Relaxed structures from a DFT study of Ru(EtCp)2 adsorbed on bare AlN(10-10)

They can include metastable forms and reference structures, such as a clean host or a free molecule. Learned potentials proposed many of the starting structures, and made any amorphous part.

A slab (Al88C14H18N88Ru), relaxed in r2SCAN+rVV10 with the first 88 atoms held:
209
Lattice="13.624 0 0 -4.8548 12.4616 0 0 0 33" pbc="T T F"
N 3.315 0.979 5
N 9.066 2.111 5
N 1.194 3.244 5
N 6.945 4.377 5
N -0.928 5.51 5
N 4.824 6.643 5
N 10.575 7.776 5
N 2.703 8.909 5
N 8.454 10.042 5
N 0.581 11.175 5
N 6.333 12.307 5
Al 12.464 1.041 5.201
Al 4.592 2.174 5.201
Al 10.343 3.307 5.201
Al 2.47 4.44 5.201
Al 8.222 5.573 5.201
Al 0.349 6.705 5.201
Al 6.101 7.838 5.201
Al -1.772 8.971 5.201
Al 3.979 10.104 5.201
Al -3.893 11.237 5.201
Al 1.858 12.37 5.201
N 0.442 0.414 5.84
Al 9.7 0.579 5.763
N 6.193 1.547 5.84
Al 1.828 1.712 5.763
N 11.944 2.68 5.84
Al 7.579 2.845 5.763
N 4.072 3.813 5.84
Al -0.294 3.978 5.763
N 9.823 4.946 5.84
Al 5.458 5.111 5.763
N 1.95 6.079 5.84
Al -2.415 6.244 5.763
N 7.702 7.212 5.84
Al 3.337 7.377 5.763
N -0.171 8.345 5.84
Al 9.088 8.509 5.763
N 5.581 9.477 5.84
Al 1.215 9.642 5.763
N -2.292 10.61 5.84
Al 6.967 10.775 5.763
N 3.459 11.743 5.84
Al -0.906 11.908 5.763
N 10.11 0.962 7.64
N 2.237 2.095 7.64
N 7.988 3.228 7.64
N 0.116 4.361 7.64
N 5.867 5.494 7.64
N -2.006 6.627 7.64
N 3.746 7.759 7.64
N 9.497 8.892 7.64
N 1.625 10.025 7.64
N 7.376 11.158 7.64
N -0.497 12.291 7.64
Al 5.735 1.119 7.68
Al 11.487 2.252 7.68
Al 3.614 3.384 7.68
Al 9.365 4.517 7.68
Al 1.493 5.65 7.68
Al 7.244 6.783 7.68
Al -0.628 7.916 7.68
Al 5.123 9.049 7.68
Al -2.75 10.182 7.68
Al 3.002 11.315 7.68
Al 8.753 12.447 7.68
N 7.236 0.398 8.535
Al 2.873 0.565 8.512
N 12.988 1.531 8.535
Al 8.625 1.698 8.512
N 5.115 2.664 8.535
Al 0.752 2.831 8.512
N 10.866 3.797 8.535
Al 6.503 3.964 8.512
N 2.994 4.929 8.535
Al -1.369 5.096 8.512
N 8.745 6.062 8.535
Al 4.382 6.229 8.512
N 0.872 7.195 8.535
Al 10.133 7.362 8.512
N 6.624 8.328 8.535
Al 2.261 8.495 8.512
N -1.249 9.461 8.535
Al 8.012 9.628 8.512
N 4.503 10.594 8.535
Al 0.14 10.761 8.512
N -3.37 11.727 8.535
Al 5.891 11.894 8.512
N 3.305 0.962 10.325
Al 12.553 1.126 10.346
N 9.05 2.103 10.323
Al 4.693 2.266 10.342
N 1.179 3.23 10.321
Al 10.436 3.393 10.341
N 6.936 4.346 10.335
Al 2.567 4.53 10.343
N -0.943 5.493 10.323
Al 8.312 5.656 10.342
N 4.816 6.621 10.326
Al 0.445 6.794 10.347
N 10.558 7.763 10.321
Al 6.199 7.924 10.343
N 2.691 8.899 10.322
Al -1.677 9.06 10.345
N 8.434 10.031 10.326
Al 4.081 10.199 10.341
N 0.567 11.16 10.319
Al -3.799 11.327 10.348
N 6.299 12.3 10.338
Al 1.951 12.458 10.328
N 0.419 0.396 11.22
Al 9.661 0.591 11.229
N 6.19 1.52 11.213
Al 1.799 1.683 11.173
N 11.92 2.654 11.216
Al 7.578 2.812 11.236
N 4.051 3.793 11.211
Al -0.326 3.944 11.173
N 9.799 4.926 11.208
Al 5.441 5.072 11.19
N 1.935 6.062 11.215
Al 11.179 6.217 11.172
N 7.685 7.192 11.217
Al 3.314 7.349 11.172
N -0.191 8.325 11.212
Al 9.06 8.486 11.176
N 5.563 9.456 11.21
Al 1.179 9.614 11.176
N -2.315 10.589 11.217
Al 6.932 10.756 11.182
N 3.435 11.743 11.21
Al -0.935 11.869 11.181
Al 5.723 1.171 13.013
N 2.248 2.115 13.014
N 0.148 4.382 13.007
N 5.899 5.498 13.029
N -1.975 6.663 13.005
N 3.776 7.772 13.014
N 9.523 8.916 13.018
N 1.652 10.038 12.998
N 7.387 11.183 13.027
Al 3.053 11.3 13.008
N -0.479 12.31 13.007
Al 0.007 0.015 13.099
N 10.065 0.998 13.072
Al 11.486 2.267 13.09
N 8.008 3.199 13.073
Al 3.637 3.415 13.079
Al 9.382 4.521 13.065
Al 1.529 5.678 13.091
Al 7.279 6.804 13.089
Al -0.591 7.963 13.093
Al 5.165 9.066 13.079
Al -2.705 10.212 13.1
Al 2.776 0.476 13.646
Al 0.644 2.739 13.647
Al -1.45 5.023 13.627
Al 10.046 7.273 13.642
Al 2.171 8.403 13.642
Al 6.43 3.869 13.73
Al 4.298 6.133 13.652
Al 7.921 9.543 13.653
Al 0.084 10.701 13.745
Al 5.786 11.831 13.668
N 5.122 2.676 13.823
N 10.901 3.834 13.811
N 8.776 6.07 13.85
N 4.524 10.603 13.817
N 7.189 0.352 13.894
N 12.987 1.548 13.865
N 3.015 4.944 13.86
N 0.893 7.211 13.854
N 6.649 8.339 13.861
N -1.212 9.495 13.862
N -3.356 11.744 13.861
Al 8.587 1.685 14.118
H 1.156 11.597 15.228
C 1.986 12.459 15.279
H 9.483 4.205 15.6
H 7.367 5.252 15.602
H 3.837 11.255 15.834
H 5.55 1.777 15.859
H 11.253 2.273 16.145
H 6.153 3.987 16.112
C 6.344 1.111 16.168
C 3.137 12.011 16.155
C 6.671 4.917 16.386
C 9.449 3.566 16.464
H 5.918 5.701 16.501
Ru 8.393 1.641 16.744
C 10.421 2.555 16.774
C 6.591 0.757 17.531
C 2.784 12.247 17.513
C 8.551 3.694 17.564
C 7.448 4.697 17.685
H 7.876 5.658 17.997
C 10.13 2.064 18.074
H 3.237 11.785 18.379
H 6.763 4.394 18.482
H 4.768 0.949 18.571
H 10.677 1.296 18.601
C 8.984 2.764 18.558
C 5.814 1.24 18.72
H 5.811 2.334 18.737
H 8.504 2.613 19.514
C 6.294 0.685 20.054
H 1.333 12.061 20.083
H 7.345 0.916 20.235
H 5.712 1.098 20.878

A slab (Al88C14H18N88Ru), relaxed in r2SCAN+rVV10 with the first 88 atoms held:
209
Lattice="13.624 0 0 -4.8548 12.4616 0 0 0 33" pbc="T T F"
N 3.315 0.979 5
N 9.066 2.111 5
N 1.194 3.244 5
N 6.945 4.377 5
N -0.928 5.51 5
N 4.824 6.643 5
N 10.575 7.776 5
N 2.703 8.909 5
N 8.454 10.042 5
N 0.581 11.175 5
N 6.333 12.307 5
Al 12.464 1.041 5.201
Al 4.592 2.174 5.201
Al 10.343 3.307 5.201
Al 2.47 4.44 5.201
Al 8.222 5.573 5.201
Al 0.349 6.705 5.201
Al 6.101 7.838 5.201
Al -1.772 8.971 5.201
Al 3.979 10.104 5.201
Al -3.893 11.237 5.201
Al 1.858 12.37 5.201
N 0.442 0.414 5.84
Al 9.7 0.579 5.763
N 6.193 1.547 5.84
Al 1.828 1.712 5.763
N 11.944 2.68 5.84
Al 7.579 2.845 5.763
N 4.072 3.813 5.84
Al -0.294 3.978 5.763
N 9.823 4.946 5.84
Al 5.458 5.111 5.763
N 1.95 6.079 5.84
Al -2.415 6.244 5.763
N 7.702 7.212 5.84
Al 3.337 7.377 5.763
N -0.171 8.345 5.84
Al 9.088 8.509 5.763
N 5.581 9.477 5.84
Al 1.215 9.642 5.763
N -2.292 10.61 5.84
Al 6.967 10.775 5.763
N 3.459 11.743 5.84
Al -0.906 11.908 5.763
N 10.11 0.962 7.64
N 2.237 2.095 7.64
N 7.988 3.228 7.64
N 0.116 4.361 7.64
N 5.867 5.494 7.64
N -2.006 6.627 7.64
N 3.746 7.759 7.64
N 9.497 8.892 7.64
N 1.625 10.025 7.64
N 7.376 11.158 7.64
N -0.497 12.291 7.64
Al 5.735 1.119 7.68
Al 11.487 2.252 7.68
Al 3.614 3.384 7.68
Al 9.365 4.517 7.68
Al 1.493 5.65 7.68
Al 7.244 6.783 7.68
Al -0.628 7.916 7.68
Al 5.123 9.049 7.68
Al -2.75 10.182 7.68
Al 3.002 11.315 7.68
Al 8.753 12.447 7.68
N 7.236 0.398 8.535
Al 2.873 0.565 8.512
N 12.988 1.531 8.535
Al 8.625 1.698 8.512
N 5.115 2.664 8.535
Al 0.752 2.831 8.512
N 10.866 3.797 8.535
Al 6.503 3.964 8.512
N 2.994 4.929 8.535
Al -1.369 5.096 8.512
N 8.745 6.062 8.535
Al 4.382 6.229 8.512
N 0.872 7.195 8.535
Al 10.133 7.362 8.512
N 6.624 8.328 8.535
Al 2.261 8.495 8.512
N -1.249 9.461 8.535
Al 8.012 9.628 8.512
N 4.503 10.594 8.535
Al 0.14 10.761 8.512
N -3.37 11.727 8.535
Al 5.891 11.894 8.512
N 3.303 0.964 10.322
Al 12.561 1.133 10.346
N 9.049 2.099 10.325
Al 4.69 2.268 10.348
N 1.179 3.229 10.321
Al 10.438 3.398 10.348
N 6.92 4.366 10.329
Al 2.569 4.53 10.346
N -0.945 5.496 10.321
Al 8.312 5.66 10.344
N 4.807 6.63 10.322
Al 0.448 6.796 10.346
N 10.558 7.764 10.321
Al 6.192 7.925 10.341
N 2.691 8.886 10.328
Al -1.676 9.062 10.343
N 8.441 10.031 10.321
Al 4.071 10.191 10.342
N 0.572 11.157 10.326
Al -3.796 11.329 10.345
N 6.32 12.294 10.326
Al 1.956 12.459 10.348
N 0.424 0.398 11.219
Al 9.672 0.553 11.175
N 6.175 1.527 11.222
Al 1.803 1.688 11.175
N 11.923 2.662 11.22
Al 7.547 2.823 11.177
N 4.05 3.792 11.22
Al -0.321 3.951 11.174
N 9.798 4.928 11.222
Al 5.415 5.096 11.202
N 1.929 6.056 11.212
Al 11.177 6.216 11.169
N 7.682 7.193 11.211
Al 3.314 7.337 11.204
N -0.193 8.329 11.214
Al 9.056 8.486 11.175
N 5.562 9.464 11.206
Al 1.194 9.608 11.182
N -2.309 10.595 11.217
Al 6.944 10.748 11.18
N 3.442 11.723 11.224
Al -0.929 11.881 11.173
N 10.13 0.985 13.018
N 2.258 2.11 13.013
N 8.003 3.249 13.023
N 0.131 4.374 13.007
N 5.867 5.519 13.034
N -1.994 6.643 13.006
N 3.764 7.764 13.029
N 9.518 8.914 13.005
N 1.649 10.032 13.031
N 7.405 11.178 13.022
N -0.474 12.303 13.017
Al 0.017 0.019 13.09
Al 5.763 1.143 13.098
Al 11.518 2.284 13.099
Al 3.638 3.425 13.098
Al 9.388 4.549 13.102
Al 1.528 5.669 13.083
Al 7.261 6.808 13.071
Al -0.604 7.936 13.082
Al 5.144 9.072 13.057
Al -2.719 10.207 13.087
Al 3.032 11.335 13.1
Al 2.78 0.475 13.648
Al 6.393 3.878 13.647
Al -1.463 5.01 13.646
Al 10.032 7.274 13.634
Al 0.044 10.661 13.649
Al 5.801 11.805 13.642
Al 8.525 1.608 13.651
Al 0.663 2.747 13.655
Al 2.168 8.387 13.68
Al 7.936 9.548 13.693
Al 4.296 6.157 13.836
N 0.869 7.193 13.838
N 6.641 8.356 13.823
N 7.253 0.408 13.868
N 13.007 1.549 13.868
N 5.125 2.673 13.863
N 10.88 3.817 13.866
N 2.995 4.938 13.866
N 8.749 6.087 13.871
N -1.237 9.469 13.864
N 4.529 10.604 13.867
N -3.353 11.74 13.865
H 5.574 7.54 15.214
H 8.824 10.424 15.503
H 2.052 8.009 15.719
H 3.461 9.178 15.68
H 8.395 8.661 15.811
C 4.97 6.891 15.89
C 8.521 9.661 16.247
H 6.421 5.207 16.275
C 2.898 8.454 16.292
H 6.421 10.152 16.276
C 5.514 5.725 16.558
C 3.799 7.313 16.645
H 9.394 9.615 16.903
C 7.255 10.071 16.984
H 1.646 10.011 17.116
H 7.399 11.067 17.415
C 2.256 9.178 17.47
C 4.653 5.392 17.637
C 3.607 6.361 17.691
Ru 5.536 7.378 17.945
H 1.609 8.511 18.04
H 8.45 7.53 18.059
C 6.871 9.126 18.085
H 3.022 9.568 18.139
H 4.771 4.554 18.305
H 2.804 6.373 18.411
C 7.564 7.947 18.514
H 5.052 10.12 18.908
C 5.756 9.303 18.96
C 6.88 7.408 19.646
C 5.756 8.248 19.921
H 7.162 6.524 20.196
H 5.042 8.114 20.719

A slab (Al88C14H18N88Ru), relaxed in r2SCAN+rVV10 with the first 88 atoms held:
209
Lattice="13.624 0 0 -4.8548 12.4616 0 0 0 33" pbc="T T F"
N 3.315 0.979 5
N 9.066 2.111 5
N 1.194 3.244 5
N 6.945 4.377 5
N -0.928 5.51 5
N 4.824 6.643 5
N 10.575 7.776 5
N 2.703 8.909 5
N 8.454 10.042 5
N 0.581 11.175 5
N 6.333 12.307 5
Al 12.464 1.041 5.201
Al 4.592 2.174 5.201
Al 10.343 3.307 5.201
Al 2.47 4.44 5.201
Al 8.222 5.573 5.201
Al 0.349 6.705 5.201
Al 6.101 7.838 5.201
Al -1.772 8.971 5.201
Al 3.979 10.104 5.201
Al -3.893 11.237 5.201
Al 1.858 12.37 5.201
N 0.442 0.414 5.84
Al 9.7 0.579 5.763
N 6.193 1.547 5.84
Al 1.828 1.712 5.763
N 11.944 2.68 5.84
Al 7.579 2.845 5.763
N 4.072 3.813 5.84
Al -0.294 3.978 5.763
N 9.823 4.946 5.84
Al 5.458 5.111 5.763
N 1.95 6.079 5.84
Al -2.415 6.244 5.763
N 7.702 7.212 5.84
Al 3.337 7.377 5.763
N -0.171 8.345 5.84
Al 9.088 8.509 5.763
N 5.581 9.477 5.84
Al 1.215 9.642 5.763
N -2.292 10.61 5.84
Al 6.967 10.775 5.763
N 3.459 11.743 5.84
Al -0.906 11.908 5.763
N 10.11 0.962 7.64
N 2.237 2.095 7.64
N 7.988 3.228 7.64
N 0.116 4.361 7.64
N 5.867 5.494 7.64
N -2.006 6.627 7.64
N 3.746 7.759 7.64
N 9.497 8.892 7.64
N 1.625 10.025 7.64
N 7.376 11.158 7.64
N -0.497 12.291 7.64
Al 5.735 1.119 7.68
Al 11.487 2.252 7.68
Al 3.614 3.384 7.68
Al 9.365 4.517 7.68
Al 1.493 5.65 7.68
Al 7.244 6.783 7.68
Al -0.628 7.916 7.68
Al 5.123 9.049 7.68
Al -2.75 10.182 7.68
Al 3.002 11.315 7.68
Al 8.753 12.447 7.68
N 7.236 0.398 8.535
Al 2.873 0.565 8.512
N 12.988 1.531 8.535
Al 8.625 1.698 8.512
N 5.115 2.664 8.535
Al 0.752 2.831 8.512
N 10.866 3.797 8.535
Al 6.503 3.964 8.512
N 2.994 4.929 8.535
Al -1.369 5.096 8.512
N 8.745 6.062 8.535
Al 4.382 6.229 8.512
N 0.872 7.195 8.535
Al 10.133 7.362 8.512
N 6.624 8.328 8.535
Al 2.261 8.495 8.512
N -1.249 9.461 8.535
Al 8.012 9.628 8.512
N 4.503 10.594 8.535
Al 0.14 10.761 8.512
N -3.37 11.727 8.535
Al 5.891 11.894 8.512
N 3.304 0.962 10.324
Al 12.562 1.133 10.345
N 9.053 2.097 10.326
Al 4.69 2.264 10.348
N 1.181 3.229 10.322
Al 10.44 3.398 10.347
N 6.927 4.364 10.327
Al 2.568 4.533 10.348
N -0.944 5.495 10.321
Al 8.316 5.663 10.348
N 4.802 6.63 10.325
Al 0.447 6.795 10.346
N 10.559 7.762 10.322
Al 6.191 7.925 10.342
N 2.688 8.895 10.32
Al -1.673 9.061 10.346
N 8.438 10.03 10.322
Al 4.072 10.191 10.341
N 0.57 11.15 10.33
Al -3.797 11.328 10.344
N 6.319 12.297 10.321
Al 1.951 12.457 10.343
N 0.424 0.398 11.218
Al 9.676 0.551 11.182
N 6.175 1.526 11.223
Al 1.803 1.685 11.174
N 11.926 2.663 11.219
Al 7.55 2.818 11.176
N 4.053 3.793 11.221
Al -0.319 3.953 11.175
N 9.802 4.928 11.221
Al 5.424 5.089 11.181
N 1.927 6.057 11.217
Al 11.181 6.217 11.174
N 7.678 7.194 11.223
Al 3.297 7.356 11.196
N -0.192 8.323 11.214
Al 9.057 8.482 11.17
N 5.564 9.46 11.207
Al 1.198 9.6 11.203
N -2.313 10.593 11.216
Al 6.936 10.753 11.175
N 3.439 11.728 11.209
Al -0.93 11.876 11.176
N 10.136 0.981 13.025
N 2.259 2.108 13.017
N 8.008 3.248 13.02
N 0.136 4.376 13.012
N 5.88 5.516 13.028
N -1.989 6.644 13.01
N 3.754 7.778 13.011
N 9.512 8.91 13.009
N 1.65 10.021 13.039
N 7.397 11.179 13.008
N -0.474 12.301 13.023
Al 0.014 0.012 13.089
Al 5.765 1.139 13.101
Al 11.518 2.284 13.093
Al 3.641 3.411 13.097
Al 9.395 4.547 13.1
Al 1.517 5.689 13.096
Al 7.266 6.813 13.101
Al -0.588 7.936 13.085
Al 5.14 9.074 13.063
Al -2.725 10.204 13.087
Al 3.024 11.336 13.066
Al 8.53 1.606 13.646
Al 0.659 2.742 13.65
Al 10.038 7.273 13.646
Al 7.912 9.54 13.635
Al 0.046 10.654 13.649
Al 2.777 0.468 13.651
Al 6.403 3.873 13.653
Al -1.459 5.013 13.654
Al 4.27 6.147 13.663
Al 5.812 11.811 13.694
Al 2.196 8.407 13.833
N -1.244 9.465 13.85
N 4.52 10.617 13.823
N 7.258 0.405 13.868
N 13.005 1.545 13.866
N 5.13 2.674 13.866
N 10.886 3.816 13.867
N 3.002 4.938 13.861
N 8.757 6.081 13.866
N 0.878 7.204 13.868
N 6.628 8.352 13.869
N -3.357 11.736 13.865
H 3.358 9.806 15.262
H 11.487 0.213 15.541
H 6.292 10.895 15.846
H 4.941 7.785 15.879
C 3.015 8.957 15.884
H -0.032 9.313 15.978
C 3.956 7.935 16.313
H 0.97 10.75 16.27
C 6.365 11.898 16.284
H 4.243 12.289 16.303
C 0.664 9.778 16.69
C 1.881 8.92 16.792
H 7.237 11.901 16.943
C 5.075 12.243 17.014
C 3.37 7.24 17.405
H 10.025 0.782 17.452
C 2.106 7.838 17.694
H 3.804 6.404 17.932
Ru 3.672 9.356 17.923
H -0.923 10.657 17.863
C -0.063 10.004 18.009
C 4.729 11.278 18.108
H 6.522 9.946 18.286
H -0.432 9.061 18.416
H 1.434 7.525 18.478
C 5.546 10.234 18.645
H 0.6 10.455 18.749
H 2.699 11.992 18.716
C 3.517 11.304 18.873
C 4.847 9.622 19.73
C 3.591 10.29 19.876
H 5.207 8.807 20.337
H 2.836 10.066 20.613

A slab (Al88C14H18N88Ru), relaxed in r2SCAN+rVV10 with the first 88 atoms held:
209
Lattice="13.624 0 0 -4.8548 12.4616 0 0 0 33" pbc="T T F"
N 3.315 0.979 5
N 9.066 2.111 5
N 1.194 3.244 5
N 6.945 4.377 5
N -0.928 5.51 5
N 4.824 6.643 5
N 10.575 7.776 5
N 2.703 8.909 5
N 8.454 10.042 5
N 0.581 11.175 5
N 6.333 12.307 5
Al 12.464 1.041 5.201
Al 4.592 2.174 5.201
Al 10.343 3.307 5.201
Al 2.47 4.44 5.201
Al 8.222 5.573 5.201
Al 0.349 6.705 5.201
Al 6.101 7.838 5.201
Al -1.772 8.971 5.201
Al 3.979 10.104 5.201
Al -3.893 11.237 5.201
Al 1.858 12.37 5.201
N 0.442 0.414 5.84
Al 9.7 0.579 5.763
N 6.193 1.547 5.84
Al 1.828 1.712 5.763
N 11.944 2.68 5.84
Al 7.579 2.845 5.763
N 4.072 3.813 5.84
Al -0.294 3.978 5.763
N 9.823 4.946 5.84
Al 5.458 5.111 5.763
N 1.95 6.079 5.84
Al -2.415 6.244 5.763
N 7.702 7.212 5.84
Al 3.337 7.377 5.763
N -0.171 8.345 5.84
Al 9.088 8.509 5.763
N 5.581 9.477 5.84
Al 1.215 9.642 5.763
N -2.292 10.61 5.84
Al 6.967 10.775 5.763
N 3.459 11.743 5.84
Al -0.906 11.908 5.763
N 10.11 0.962 7.64
N 2.237 2.095 7.64
N 7.988 3.228 7.64
N 0.116 4.361 7.64
N 5.867 5.494 7.64
N -2.006 6.627 7.64
N 3.746 7.759 7.64
N 9.497 8.892 7.64
N 1.625 10.025 7.64
N 7.376 11.158 7.64
N -0.497 12.291 7.64
Al 5.735 1.119 7.68
Al 11.487 2.252 7.68
Al 3.614 3.384 7.68
Al 9.365 4.517 7.68
Al 1.493 5.65 7.68
Al 7.244 6.783 7.68
Al -0.628 7.916 7.68
Al 5.123 9.049 7.68
Al -2.75 10.182 7.68
Al 3.002 11.315 7.68
Al 8.753 12.447 7.68
N 7.236 0.398 8.535
Al 2.873 0.565 8.512
N 12.988 1.531 8.535
Al 8.625 1.698 8.512
N 5.115 2.664 8.535
Al 0.752 2.831 8.512
N 10.866 3.797 8.535
Al 6.503 3.964 8.512
N 2.994 4.929 8.535
Al -1.369 5.096 8.512
N 8.745 6.062 8.535
Al 4.382 6.229 8.512
N 0.872 7.195 8.535
Al 10.133 7.362 8.512
N 6.624 8.328 8.535
Al 2.261 8.495 8.512
N -1.249 9.461 8.535
Al 8.012 9.628 8.512
N 4.503 10.594 8.535
Al 0.14 10.761 8.512
N -3.37 11.727 8.535
Al 5.891 11.894 8.512
Al 6.81 0 10.346
N 3.297 0.967 10.324
Al 12.565 1.131 10.345
N 9.053 2.095 10.321
Al 4.687 2.266 10.346
N 1.171 3.235 10.331
Al 10.442 3.397 10.343
N 6.928 4.364 10.321
Al 2.562 4.53 10.348
N -0.948 5.498 10.325
Al 8.318 5.665 10.343
N 4.808 6.63 10.321
Al 0.44 6.792 10.344
N 10.562 7.76 10.322
Al 6.2 7.93 10.345
N 2.69 8.895 10.322
Al -1.68 9.058 10.344
N 8.446 10.018 10.332
Al 4.079 10.194 10.346
N 0.566 11.164 10.322
Al -3.797 11.323 10.348
N 6.323 12.29 10.323
N 0.424 0.394 11.224
Al 9.676 0.551 11.172
N 6.173 1.53 11.216
Al 1.796 1.689 11.178
N 11.928 2.658 11.214
Al 7.551 2.818 11.17
N 4.049 3.795 11.22
Al -0.333 3.963 11.194
N 9.801 4.924 11.201
Al 5.427 5.085 11.174
N 1.927 6.06 11.223
Al 11.175 6.218 11.198
N 7.681 7.195 11.214
Al 3.307 7.348 11.173
N -0.188 8.329 11.21
Al 9.073 8.469 11.202
N 5.564 9.46 11.22
Al 1.188 9.617 11.169
N -2.311 10.591 11.221
Al 6.945 10.745 11.177
N 3.443 11.726 11.216
Al -0.936 11.883 11.175
N 10.133 0.973 13.011
N 2.253 2.117 13.022
N 8.005 3.241 13.004
N 0.115 4.391 13.049
N 5.881 5.515 13.01
N -1.996 6.642 13.014
N 3.769 7.78 13.012
N 1.653 10.053 13.005
N 7.401 11.171 13.021
N -0.474 12.32 13.013
Al 0.014 0.01 13.101
Al 5.768 1.154 13.094
Al 11.514 2.279 13.081
Al 3.641 3.415 13.099
Al 9.391 4.546 13.062
Al 1.512 5.68 13.102
Al 7.281 6.804 13.083
Al -0.609 7.94 13.071
N 9.53 8.889 13.051
Al 5.157 9.073 13.096
Al -2.72 10.2 13.097
Al 3.038 11.346 13.092
Al 8.535 1.61 13.644
Al 6.413 3.881 13.647
Al 4.283 6.14 13.649
Al 2.171 8.416 13.638
Al 0.054 10.681 13.638
Al 2.777 0.476 13.652
Al 0.648 2.746 13.655
Al -1.488 5.026 13.737
Al 7.924 9.528 13.653
Al 5.799 11.799 13.652
N 10.864 3.797 13.835
N 8.751 6.059 13.837
Al 10.064 7.263 13.799
N 7.256 0.416 13.861
N 12.999 1.544 13.867
N 5.134 2.686 13.863
N 3.004 4.948 13.867
N 0.892 7.228 13.854
N 6.643 8.335 13.866
N -1.215 9.485 13.85
N 4.52 10.605 13.863
N -3.35 11.738 13.869
H -0.543 7.496 15.737
H -2.919 8.75 15.984
H 9.372 3.846 16.058
C -1.472 7.043 16.05
C -2.765 7.683 16.097
C -1.671 5.652 16.351
H 11.523 2.777 16.505
H -0.885 4.913 16.453
C 9.899 6.691 16.542
C 10.565 5.437 16.68
H 8.838 6.85 16.657
C 9.906 4.131 16.974
C 10.876 3.022 17.351
H 10.337 2.114 17.629
H 9.152 4.275 17.753
Ru -2.203 6.903 18.064
H 11.501 3.314 18.199
H 8.368 5.952 19.236
H 0.343 7.635 19.301
H -1.606 9.496 19.26
C -0.696 7.473 19.542
C -1.726 8.456 19.52
C -1.291 6.228 19.915
C -2.954 7.819 19.887
H -0.775 5.284 20.015
H 9.709 8.302 19.959
H 10.218 4.442 20.144
C 10.934 6.435 20.143
C 8.504 5.747 20.299
H 7.841 4.927 20.579
C 9.956 5.4 20.603
H 8.184 6.632 20.852
H 10.076 5.261 21.684
